Relaxed structures from a DFT study of an O vacancy holding one H in amorphous In-Ga-Zn oxide (In:Ga:Zn = 5:1:3)

They can include metastable forms and reference structures, such as a clean host or a free molecule. Learned potentials proposed many of the starting structures, and made any amorphous part.

A periodic cell (Ga8HIn40O95Zn24, charge +1), relaxed in r2SCAN:
168
Lattice="13.0195 0 0 0 13.0195 0 0 0 13.0195" pbc="T T T"
In 12.847 6.3 0.151
O 0.585 8.439 0.235
O 10.889 10.465 0.155
In 1.383 1.116 0.294
O 9.484 2.233 0.488
In 3.949 12.122 0.524
In 11.626 2.683 0.639
O 4.035 5.164 0.558
O 11.103 7.229 0.558
In 8.937 7.295 0.583
O 6.915 7.945 0.551
O 12.319 0.52 0.667
In 7.852 3.666 0.7
In 2.671 8.81 0.71
Ga 6.222 9.623 0.933
O 2.404 10.842 0.945
In 2.133 4.248 0.962
O 5.868 2.89 1.126
In 5.192 6.855 1.055
Zn 9.015 0.417 1.328
O 0.616 2.8 1.433
In 11.831 9.071 1.459
Zn 9.336 10.728 1.542
O 4.714 8.87 1.834
O 7.387 10.741 1.78
Zn 5.804 1.025 1.865
O 0.667 5.803 2.028
O 9.657 8.882 2.047
O 2.399 0.698 2.122
O 11.035 3.766 2.374
Zn 12.072 12.656 2.39
O 4.87 12.411 2.513
O 7.597 0.571 2.631
O 8.835 6.218 2.645
O 12.705 10.798 2.628
O 10.125 12.294 2.571
In 4.787 3.912 2.696
O 2.115 8.64 2.733
Zn 1.609 10.765 2.7
O 7.903 3.811 2.751
O 5.592 5.796 2.752
O 2.742 3.633 2.879
Ga 1.514 2.052 3.189
Ga 9.616 4.435 3.349
Zn 0.868 7.385 3.373
In 12.56 4.734 3.456
O 12.042 8.278 3.486
In 6.598 11.64 3.502
O 0.066 0.81 3.551
O 5.421 2.096 3.594
Zn 7.235 5.729 3.638
In 10.017 7.619 3.694
Zn 3.324 12.858 3.729
In 3.889 9.164 3.776
In 7.558 2.111 4.048
O 2.743 11.032 4.247
O 10.821 5.651 4.291
O 0.638 3.276 4.407
Zn 9.615 12.214 4.417
O 5.624 10.128 4.521
In 12.358 10.155 4.637
O 9.201 3.27 4.838
O 2.829 1.342 4.947
O 0.837 6.133 4.857
In 2.196 4.526 5.044
O 4.231 4.346 5.056
O 4.313 7.648 5.138
O 7.792 12.315 5.134
Ga 12.761 0.615 5.293
O 10.431 10.632 5.31
O 10.856 0.564 5.542
O 6.963 5.489 5.508
O 9.089 7.913 5.522
O 0.923 9.184 5.511
In 4.684 2.318 5.566
O 0.093 11.883 5.815
O 6.738 2.353 5.93
Zn 5.026 5.983 5.934
Zn 10.372 2.365 6.08
Zn 10.78 5.773 6.212
Zn 0.444 7.495 6.271
In 5.416 9.025 6.301
In 1.975 10.764 6.405
O 11.488 3.961 6.628
O 0.368 1.596 6.736
In 7.82 3.931 6.7
Zn 7.936 6.846 6.695
Ga 7.405 12.023 6.935
In 10.101 8.959 6.968
In 11.008 12.009 7.002
O 3.324 12.255 7.003
O 1.61 4.234 7.084
O 11.598 7.299 7.096
In 2.313 0.989 7.165
Ga 0.041 3.345 7.305
O 9.188 5.434 7.34
O 6.276 7.483 7.326
O 3.623 9.57 7.375
O 6.373 10.558 7.438
O 4.066 2.091 7.594
O 9.269 2.571 7.678
O 11.614 10.089 7.659
O 6.524 0.326 7.818
O 4.304 5.481 7.781
O 9.035 11.79 7.837
O 1.201 7.525 8.061
Zn 4.576 11.165 8.114
Zn 7.735 1.668 8.487
In 2.147 5.629 8.582
O 8.823 8.673 8.623
O 6.819 3.519 8.656
In 10.387 4.15 8.657
O 1.418 10.684 8.671
O 11.945 12.744 8.674
Zn 4.981 0.663 8.863
In 4.695 3.721 8.901
O 12.29 3.132 9.018
In 2.538 8.844 9.033
Zn 7.084 9.582 9.114
In 5.418 6.827 9.159
In 12.288 7.225 9.151
O 1.738 0.779 9.295
In 12.386 10.808 9.405
O 0.312 5.557 9.676
O 7.476 6.39 9.715
O 5.406 8.835 9.746
Ga 8.879 11.923 9.733
In 12.605 1.249 9.839
O 3.265 7.006 9.832
O 10.493 6.19 9.863
Ga 8.989 7.357 9.92
O 4.433 12.03 9.854
O 8.347 0.637 10.035
O 2.799 4.105 9.973
O 4.678 2.004 10.261
In 2.29 11.87 10.32
O 7.416 11.032 10.364
O 9.419 3.742 10.463
In 7.368 4.527 10.537
O 12.236 8.886 10.466
O 10.403 11.211 10.53
O 5.289 5.101 10.608
In 2.587 2.128 10.72
Zn 0.227 4.167 10.967
O 2.551 9.767 11.014
O 11.101 1.139 11.323
O 0.201 11.527 11.262
Zn 5.986 11.902 11.284
In 9.16 1.862 11.407
Zn 4.499 9.171 11.357
O 0.609 2.258 11.465
In 3.438 5.692 11.535
Zn 10.45 9.464 11.462
Zn 10.222 5.172 11.636
O 9.17 8.112 11.591
Zn 0.653 9.61 11.709
O 7.215 2.86 11.823
O 2.665 0.043 12.033
In 11.389 12.282 12.204
In 5.188 2.255 12.277
O 1.458 5.337 12.29
O 11.822 4.449 12.419
O 3.902 7.653 12.517
O 5.236 10.514 12.619
O 3.108 2.655 12.743
O 8.525 5.36 12.668
O 5.577 0.245 12.786
H 9.206 12.6 12.949

A periodic cell (Ga8HIn40O95Zn24, charge +1), relaxed in HSE06:
168
Lattice="13.0195 0 0 0 13.0195 0 0 0 13.0195" pbc="T T T"
In 12.851 6.298 0.17
O 0.593 8.444 0.243
O 10.9 10.466 0.156
In 1.382 1.106 0.281
O 9.497 2.242 0.472
O 4.038 5.168 0.528
In 3.963 12.102 0.517
O 11.116 7.237 0.555
In 8.948 7.292 0.58
O 6.921 7.931 0.564
O 12.316 0.53 0.658
In 11.626 2.698 0.658
In 7.855 3.664 0.681
In 2.669 8.796 0.732
In 2.147 4.235 0.933
Ga 6.226 9.607 0.944
In 5.193 6.851 1.046
O 2.443 10.821 0.96
O 5.873 2.887 1.106
Zn 9.023 0.434 1.352
O 0.62 2.8 1.403
In 11.83 9.074 1.454
Zn 9.334 10.725 1.55
O 4.726 8.848 1.845
O 7.378 10.727 1.805
Zn 5.809 1.029 1.874
O 0.658 5.806 2.033
O 9.661 8.872 2.04
O 2.355 0.7 2.132
O 11.05 3.779 2.382
Zn 12.07 12.663 2.389
O 4.868 12.421 2.514
O 12.712 10.803 2.634
O 10.121 12.29 2.583
O 7.596 0.591 2.653
O 7.922 3.822 2.72
In 4.772 3.908 2.658
O 5.588 5.774 2.724
O 8.844 6.225 2.67
O 2.132 8.632 2.744
Zn 1.616 10.756 2.7
O 2.742 3.63 2.84
Ga 1.471 2.073 3.143
Ga 9.624 4.452 3.341
Zn 0.863 7.392 3.373
In 12.561 4.758 3.46
O 12.038 8.296 3.475
In 6.58 11.632 3.51
O 0.029 0.843 3.562
O 5.42 2.139 3.583
Zn 7.221 5.727 3.626
In 10.025 7.627 3.692
Zn 3.31 12.867 3.733
In 3.9 9.164 3.777
In 7.543 2.159 4.024
O 2.747 11.024 4.249
O 10.834 5.661 4.292
O 0.65 3.3 4.377
Zn 9.612 12.202 4.433
O 5.615 10.126 4.531
In 12.358 10.169 4.632
O 9.193 3.283 4.818
O 0.845 6.142 4.859
O 2.871 1.335 4.983
O 4.194 4.356 5.062
In 2.177 4.531 5.061
O 4.315 7.664 5.141
O 7.782 12.264 5.134
Ga 12.76 0.614 5.305
O 10.45 10.632 5.323
O 6.955 5.486 5.504
O 9.128 7.908 5.529
O 0.897 9.201 5.532
O 10.86 0.562 5.57
In 4.681 2.345 5.558
O 0.1 11.887 5.806
O 6.73 2.372 5.903
Zn 5.015 5.988 5.935
Zn 10.354 2.374 6.065
Zn 10.774 5.773 6.217
Zn 0.449 7.501 6.285
In 5.402 9.027 6.312
In 1.967 10.766 6.406
O 11.483 3.958 6.636
O 0.398 1.613 6.721
In 7.805 3.933 6.697
Zn 7.931 6.849 6.672
Ga 7.398 12.014 6.938
In 10.12 8.937 6.988
In 11 12.007 7.015
O 3.296 12.246 7.024
O 1.582 4.262 7.091
O 11.605 7.29 7.121
In 2.33 0.995 7.163
Ga 0.033 3.344 7.317
O 9.175 5.421 7.335
O 6.272 7.486 7.32
O 3.614 9.566 7.385
O 6.364 10.554 7.443
O 4.065 2.109 7.592
O 9.249 2.58 7.663
O 11.586 10.102 7.682
O 6.52 0.325 7.81
O 4.301 5.485 7.794
O 9.029 11.814 7.843
O 1.203 7.514 8.076
Zn 4.567 11.163 8.115
Zn 7.737 1.659 8.484
O 6.803 3.516 8.644
In 10.37 4.137 8.646
In 2.148 5.629 8.596
O 8.829 8.648 8.621
O 1.415 10.68 8.679
O 11.968 12.741 8.666
Zn 4.977 0.674 8.859
In 4.685 3.728 8.902
O 12.266 3.118 9.012
In 2.524 8.842 9.028
Zn 7.091 9.58 9.118
In 5.427 6.824 9.155
In 12.292 7.205 9.163
O 1.75 0.784 9.3
In 12.392 10.81 9.406
O 0.32 5.55 9.684
O 7.479 6.373 9.728
Ga 8.886 11.934 9.738
In 12.607 1.246 9.833
O 3.265 7.011 9.833
O 5.433 8.809 9.767
O 4.428 12.037 9.85
O 10.495 6.176 9.855
Ga 8.992 7.339 9.923
O 8.359 0.647 10.042
O 2.801 4.109 9.979
O 4.673 2.016 10.264
In 2.29 11.872 10.316
O 12.247 8.879 10.45
O 7.427 11.039 10.357
O 9.41 3.737 10.452
In 7.355 4.505 10.508
O 10.407 11.215 10.531
O 5.286 5.108 10.592
In 2.588 2.134 10.715
Zn 0.23 4.169 10.985
O 2.555 9.767 10.991
O 11.101 1.11 11.298
O 0.198 11.517 11.26
Zn 5.985 11.883 11.28
In 9.181 1.865 11.402
O 0.618 2.251 11.449
Zn 4.491 9.159 11.357
In 3.44 5.704 11.525
Zn 10.458 9.464 11.457
Zn 10.221 5.16 11.63
O 9.187 8.099 11.589
Zn 0.663 9.598 11.698
O 7.218 2.868 11.815
O 2.655 0.013 12.049
In 11.397 12.277 12.202
In 5.195 2.238 12.27
O 1.462 5.349 12.303
O 11.824 4.449 12.431
O 3.889 7.656 12.534
O 5.248 10.499 12.628
O 3.114 2.635 12.731
O 8.552 5.358 12.695
O 5.566 0.238 12.783
H 9.208 12.596 12.963

A periodic cell (Ga8In40O96Zn24), relaxed in r2SCAN:
168
Lattice="13.0195 0 0 0 13.0195 0 0 0 13.0195" pbc="T T T"
In 12.86 6.326 0.147
O 10.879 10.48 0.139
O 0.596 8.477 0.22
In 1.386 1.103 0.313
In 4.071 12.121 0.465
O 9.502 2.3 0.55
In 11.634 2.702 0.635
O 4.015 5.223 0.567
In 8.974 7.308 0.585
O 11.125 7.264 0.562
O 6.958 7.943 0.622
O 12.304 0.527 0.656
In 7.862 3.705 0.716
In 2.691 8.82 0.667
O 2.501 10.863 0.906
In 2.133 4.262 0.962
Ga 6.263 9.602 1.036
In 5.201 6.879 1.057
O 5.87 2.984 1.167
Zn 8.97 0.524 1.395
O 0.622 2.813 1.43
In 11.837 9.106 1.449
Zn 9.337 10.771 1.505
O 7.402 10.783 1.832
Zn 5.799 1.081 1.929
O 4.73 8.881 1.864
O 0.676 5.836 2.026
O 9.669 8.921 2.05
O 2.372 0.719 2.154
O 11.054 3.827 2.375
Zn 12.066 12.693 2.385
O 10.112 12.336 2.536
O 4.857 12.434 2.545
Zn 1.635 10.807 2.627
O 12.725 10.834 2.597
O 7.579 0.608 2.733
In 4.78 3.968 2.743
O 8.86 6.26 2.656
O 2.123 8.659 2.691
O 7.913 3.869 2.769
O 5.592 5.848 2.775
O 2.737 3.679 2.89
Ga 1.52 2.077 3.217
Ga 9.636 4.486 3.355
Zn 0.882 7.423 3.375
In 12.572 4.781 3.463
O 12.051 8.309 3.47
In 6.573 11.68 3.548
O 0.037 0.855 3.556
O 5.416 2.151 3.628
Zn 7.247 5.776 3.634
In 10.025 7.67 3.711
In 3.87 9.184 3.788
Zn 3.305 12.87 3.751
In 7.555 2.191 4.078
O 2.713 11.032 4.215
O 10.835 5.701 4.316
O 0.634 3.313 4.416
Zn 9.604 12.227 4.392
O 5.61 10.144 4.547
In 12.365 10.184 4.603
O 9.218 3.326 4.844
O 2.812 1.395 4.931
O 0.849 6.169 4.86
O 4.236 4.378 5.075
In 2.197 4.552 5.057
O 4.303 7.662 5.143
O 7.803 12.29 5.163
Ga 12.763 0.644 5.299
O 10.443 10.657 5.278
O 10.852 0.592 5.537
O 6.982 5.529 5.505
O 9.088 7.96 5.539
O 0.908 9.182 5.486
In 4.673 2.341 5.6
O 0.079 11.901 5.798
O 6.738 2.401 5.96
Zn 5.04 6.01 5.964
Zn 10.391 2.401 6.067
Zn 10.789 5.791 6.24
Zn 0.445 7.513 6.295
In 5.407 9.03 6.323
In 1.938 10.753 6.395
O 11.5 3.984 6.646
O 0.385 1.617 6.737
In 7.829 3.987 6.708
Zn 7.946 6.888 6.721
O 3.288 12.264 6.841
In 10.095 8.994 6.998
Ga 7.4 12.008 6.954
In 11.017 12.026 6.98
O 1.608 4.264 7.093
O 11.6 7.323 7.121
In 2.327 0.992 7.198
Ga 0.049 3.358 7.324
O 6.247 7.456 7.322
O 9.197 5.472 7.37
O 3.597 9.567 7.357
O 6.354 10.561 7.475
O 4.067 2.098 7.614
O 9.269 2.612 7.643
O 11.632 10.113 7.642
O 6.505 0.331 7.799
O 4.314 5.479 7.807
O 9.045 11.719 7.809
Zn 4.511 11.221 8.014
O 1.217 7.546 8.08
Zn 7.73 1.692 8.418
In 2.166 5.644 8.595
O 8.797 8.671 8.633
O 6.821 3.532 8.654
In 10.379 4.133 8.692
O 1.411 10.683 8.663
O 11.941 12.778 8.655
In 4.698 3.709 8.917
Zn 5.079 0.588 9.028
O 12.297 3.145 9.033
In 2.566 8.871 9.065
In 5.437 6.829 9.191
In 12.299 7.23 9.169
Zn 7.07 9.67 9.2
O 1.712 0.816 9.305
In 12.396 10.838 9.398
O 0.332 5.568 9.689
O 7.487 6.371 9.733
Ga 8.939 11.937 9.696
O 4.258 12.015 9.715
O 3.279 7.016 9.838
O 5.433 8.834 9.774
O 8.457 0.672 9.882
In 12.599 1.261 9.865
O 10.497 6.181 9.882
Ga 8.992 7.354 9.929
O 2.81 4.108 9.988
O 4.709 2.005 10.308
In 2.263 11.897 10.332
O 9.412 3.678 10.495
In 7.39 4.492 10.536
O 12.249 8.902 10.466
O 7.53 11.062 10.46
O 10.46 11.205 10.48
O 5.306 5.092 10.631
In 2.609 2.128 10.741
Zn 0.255 4.175 10.977
O 2.582 9.792 11.047
O 11.113 1.209 11.346
O 0.198 11.576 11.261
Zn 4.607 9.363 11.376
Zn 10.459 9.477 11.44
In 9.088 1.709 11.501
O 0.636 2.271 11.488
In 3.462 5.732 11.545
Zn 10.22 5.112 11.635
O 9.172 8.132 11.592
Zn 0.65 9.671 11.712
O 7.217 2.85 11.856
O 2.724 0.076 12.055
Zn 7.011 12.001 12.079
In 11.245 12.329 12.205
In 5.2 2.291 12.33
O 1.477 5.371 12.292
O 11.849 4.475 12.425
O 3.99 7.73 12.49
O 8.545 5.381 12.678
O 5.466 10.593 12.676
O 8.862 12.716 12.665
O 3.131 2.679 12.766
O 5.727 0.333 12.974

A periodic cell (Ga8HIn40O95Zn24, charge +1), relaxed in r2SCAN:
168
Lattice="13.0195 0 0 0 13.0195 0 0 0 13.0195" pbc="T T T"
O 10.81 10.515 0.141
In 12.809 6.275 0.172
O 0.571 8.438 0.236
In 1.382 1.127 0.269
O 9.45 2.175 0.403
O 11.085 7.267 0.491
O 6.893 7.942 0.544
In 3.942 12.152 0.528
O 12.358 0.469 0.626
O 4.015 5.148 0.57
In 8.917 7.286 0.575
In 7.848 3.639 0.657
In 2.655 8.816 0.713
In 11.57 2.682 0.776
Ga 6.194 9.62 0.916
O 2.413 10.852 0.933
In 2.094 4.252 0.963
O 5.868 2.876 1.099
In 5.17 6.854 1.05
O 0.593 2.779 1.437
In 11.804 9.094 1.429
Zn 9.274 10.697 1.569
Zn 5.876 1.021 1.843
O 4.697 8.87 1.826
O 7.348 10.759 1.751
O 0.685 5.82 2.027
O 9.642 8.863 2.026
O 2.434 0.704 2.079
Zn 9.435 0.935 2.059
O 11.004 4.104 2.238
Zn 12.058 12.669 2.376
O 4.899 12.441 2.512
H 10.766 1.657 2.612
In 4.759 3.913 2.636
O 12.703 10.8 2.597
O 10.112 12.145 2.564
O 7.64 0.618 2.7
O 7.91 3.83 2.702
O 5.559 5.796 2.748
O 8.783 6.272 2.676
O 2.106 8.663 2.733
Zn 1.605 10.8 2.68
O 2.72 3.624 2.871
Ga 1.515 2.044 3.179
Ga 9.584 4.525 3.333
Zn 0.866 7.412 3.375
In 12.534 4.811 3.479
O 12.028 8.286 3.455
In 6.603 11.647 3.503
O 0.152 0.73 3.551
O 5.404 2.13 3.577
Zn 7.186 5.773 3.649
In 9.993 7.661 3.714
Zn 3.332 12.876 3.708
In 3.879 9.177 3.771
In 7.51 2.207 4.061
O 2.739 11.052 4.229
O 10.789 5.712 4.325
O 0.585 3.283 4.367
Zn 9.613 12.141 4.428
O 5.619 10.133 4.509
In 12.37 10.148 4.606
O 9.18 3.346 4.831
O 2.814 1.36 4.925
O 0.818 6.144 4.852
O 4.193 4.364 5.049
In 2.16 4.513 5.024
O 4.317 7.652 5.118
O 7.805 12.25 5.141
Ga 12.758 0.6 5.277
O 10.446 10.589 5.307
O 10.852 0.552 5.525
In 4.654 2.348 5.547
O 6.936 5.497 5.514
O 9.039 7.948 5.531
O 0.929 9.171 5.491
O 0.08 11.865 5.81
O 6.705 2.378 5.946
Zn 4.994 5.983 5.93
Zn 10.343 2.365 6.03
Zn 10.758 5.774 6.232
Zn 0.424 7.501 6.276
In 5.426 9.018 6.282
In 1.975 10.759 6.386
O 11.468 3.955 6.607
O 0.362 1.587 6.713
In 7.801 3.951 6.713
Zn 7.917 6.853 6.701
Ga 7.411 11.994 6.937
In 10.086 8.954 6.978
In 11.022 11.992 6.988
O 3.325 12.254 6.977
O 1.588 4.221 7.067
O 11.584 7.296 7.105
In 2.307 0.984 7.15
Ga 0.019 3.331 7.284
O 6.258 7.481 7.334
O 3.626 9.563 7.345
O 9.169 5.444 7.36
O 6.374 10.539 7.443
O 4.056 2.09 7.579
O 9.253 2.563 7.649
O 11.618 10.068 7.643
O 6.524 0.31 7.794
O 4.29 5.473 7.779
O 9.047 11.768 7.829
O 1.191 7.508 8.06
Zn 4.572 11.16 8.086
Zn 7.724 1.657 8.461
In 10.379 4.137 8.64
In 2.129 5.607 8.575
O 8.812 8.667 8.631
O 1.435 10.663 8.642
O 6.81 3.513 8.656
O 11.974 12.708 8.654
Zn 4.979 0.659 8.835
In 4.686 3.714 8.896
O 12.26 3.102 8.989
In 2.555 8.824 9.003
Zn 7.069 9.566 9.124
In 5.399 6.818 9.16
In 12.277 7.198 9.155
O 1.737 0.758 9.27
In 12.408 10.769 9.376
O 0.287 5.513 9.655
O 7.458 6.39 9.712
O 5.384 8.827 9.743
Ga 8.888 11.905 9.72
In 12.595 1.23 9.811
O 3.247 6.986 9.828
O 4.441 12.021 9.828
O 10.481 6.183 9.873
Ga 8.978 7.347 9.923
O 8.321 0.613 10.018
O 2.789 4.093 9.963
O 4.665 1.99 10.241
In 2.307 11.853 10.3
O 9.413 3.743 10.442
O 7.427 11.017 10.372
In 7.356 4.53 10.53
O 12.223 8.865 10.457
O 10.414 11.198 10.52
O 5.272 5.095 10.61
In 2.574 2.112 10.696
Zn 0.203 4.149 10.981
O 2.556 9.743 10.983
O 0.255 11.463 11.224
O 11.059 1.025 11.262
In 9.164 1.864 11.348
Zn 5.97 11.885 11.264
O 0.595 2.232 11.429
Zn 4.483 9.153 11.36
Zn 10.415 9.463 11.45
In 3.417 5.673 11.535
Zn 10.228 5.151 11.64
O 9.13 8.121 11.587
Zn 0.677 9.53 11.664
O 7.195 2.855 11.783
O 2.669 0.046 12.005
In 11.523 12.232 12.159
In 5.172 2.244 12.255
O 1.431 5.333 12.285
O 11.812 4.407 12.43
O 3.874 7.639 12.519
O 5.215 10.513 12.603
O 3.087 2.664 12.721
O 8.521 5.352 12.655
O 5.582 0.24 12.772

A periodic cell (Ga8HIn40O95Zn24, charge +1), relaxed in HSE06:
168
Lattice="13.0195 0 0 0 13.0195 0 0 0 13.0195" pbc="T T T"
O 10.822 10.518 0.144
In 12.807 6.268 0.193
O 0.577 8.447 0.244
In 1.389 1.116 0.259
O 9.449 2.186 0.38
O 4.015 5.152 0.545
O 11.098 7.275 0.495
In 3.957 12.134 0.523
O 12.381 0.451 0.608
In 7.848 3.641 0.637
In 8.928 7.285 0.573
O 6.899 7.93 0.558
In 2.652 8.803 0.733
In 11.567 2.686 0.812
In 2.101 4.24 0.941
Ga 6.198 9.607 0.929
In 5.17 6.852 1.043
O 2.452 10.832 0.951
O 5.875 2.871 1.076
O 0.597 2.774 1.412
In 11.805 9.098 1.427
Zn 9.277 10.694 1.587
O 4.708 8.85 1.838
O 7.342 10.744 1.779
Zn 5.884 1.023 1.851
Zn 9.423 0.924 2.019
O 0.677 5.823 2.033
O 9.649 8.855 2.025
O 2.408 0.71 2.087
O 11.018 4.114 2.257
Zn 12.067 12.677 2.369
H 10.811 1.649 2.525
O 4.903 12.448 2.515
In 4.745 3.908 2.586
O 12.708 10.802 2.608
O 10.107 12.157 2.571
O 7.646 0.647 2.722
O 7.926 3.844 2.673
O 5.552 5.774 2.72
O 8.789 6.282 2.701
O 2.122 8.655 2.744
Zn 1.611 10.786 2.682
O 2.723 3.624 2.837
Ga 1.492 2.061 3.146
Ga 9.589 4.543 3.329
Zn 0.859 7.419 3.375
O 12.023 8.303 3.449
In 12.537 4.834 3.488
In 6.583 11.632 3.515
O 0.134 0.757 3.563
O 5.401 2.173 3.563
Zn 7.171 5.77 3.636
In 10.001 7.667 3.715
Zn 3.32 12.88 3.71
In 3.889 9.174 3.773
In 7.493 2.255 4.038
O 2.745 11.042 4.234
O 0.599 3.308 4.342
O 10.8 5.725 4.33
Zn 9.608 12.135 4.439
O 5.61 10.124 4.523
In 12.367 10.162 4.607
O 9.174 3.353 4.807
O 2.846 1.356 4.95
O 0.822 6.153 4.855
In 2.141 4.52 5.045
O 4.154 4.375 5.066
O 4.315 7.665 5.126
O 7.792 12.204 5.139
Ga 12.759 0.6 5.29
O 10.461 10.597 5.318
O 10.858 0.554 5.546
In 4.648 2.375 5.535
O 6.93 5.493 5.508
O 9.077 7.946 5.54
O 0.903 9.188 5.512
O 0.084 11.869 5.809
O 6.693 2.399 5.918
Zn 4.982 5.987 5.936
Zn 10.326 2.375 6.02
Zn 10.751 5.776 6.238
Zn 0.427 7.507 6.292
In 5.409 9.018 6.298
In 1.967 10.761 6.389
O 11.463 3.953 6.617
O 0.389 1.605 6.702
In 7.784 3.952 6.71
Zn 7.911 6.856 6.678
Ga 7.404 11.986 6.939
In 10.101 8.935 7
In 11.016 11.994 6.998
O 3.3 12.247 6.993
In 2.32 0.989 7.147
O 1.557 4.251 7.078
O 11.588 7.289 7.132
Ga 0.009 3.331 7.299
O 6.25 7.479 7.328
O 9.155 5.431 7.354
O 3.616 9.56 7.358
O 6.366 10.535 7.448
O 4.053 2.106 7.573
O 9.231 2.574 7.635
O 11.592 10.084 7.661
O 6.519 0.307 7.788
O 4.283 5.478 7.795
O 9.042 11.791 7.832
O 1.191 7.496 8.077
Zn 4.564 11.158 8.086
Zn 7.723 1.649 8.459
O 6.79 3.51 8.641
In 10.36 4.125 8.628
In 2.128 5.607 8.592
O 8.817 8.645 8.633
O 1.431 10.659 8.646
O 11.991 12.708 8.648
Zn 4.97 0.67 8.826
In 4.672 3.72 8.895
O 12.232 3.087 8.985
In 2.539 8.821 9
Zn 7.078 9.568 9.133
In 5.405 6.815 9.159
In 12.28 7.178 9.17
O 1.748 0.762 9.274
In 12.415 10.771 9.372
O 0.292 5.507 9.669
O 7.459 6.374 9.725
Ga 8.899 11.917 9.723
In 12.596 1.228 9.809
O 3.246 6.993 9.833
O 5.413 8.802 9.767
O 4.435 12.028 9.824
O 10.481 6.171 9.867
Ga 8.978 7.33 9.929
O 8.339 0.625 10.022
O 2.791 4.096 9.971
O 4.659 2 10.241
In 2.306 11.854 10.296
O 9.403 3.741 10.429
O 12.234 8.859 10.44
O 7.441 11.029 10.369
In 7.339 4.509 10.499
O 10.42 11.201 10.52
O 5.266 5.102 10.595
In 2.576 2.116 10.692
Zn 0.204 4.149 11.005
O 2.561 9.744 10.961
O 11.062 0.999 11.246
O 0.256 11.451 11.214
In 9.188 1.871 11.337
Zn 5.967 11.868 11.259
O 0.605 2.226 11.413
Zn 4.476 9.143 11.361
Zn 10.423 9.464 11.448
In 3.417 5.682 11.528
Zn 10.226 5.137 11.636
O 9.147 8.11 11.588
Zn 0.686 9.518 11.653
O 7.194 2.864 11.772
O 2.664 0.019 12.018
In 5.179 2.226 12.246
In 11.54 12.222 12.15
O 1.433 5.345 12.301
O 11.811 4.405 12.449
O 3.862 7.642 12.537
O 5.228 10.5 12.613
O 3.094 2.647 12.71
O 8.546 5.354 12.682
O 5.574 0.234 12.773
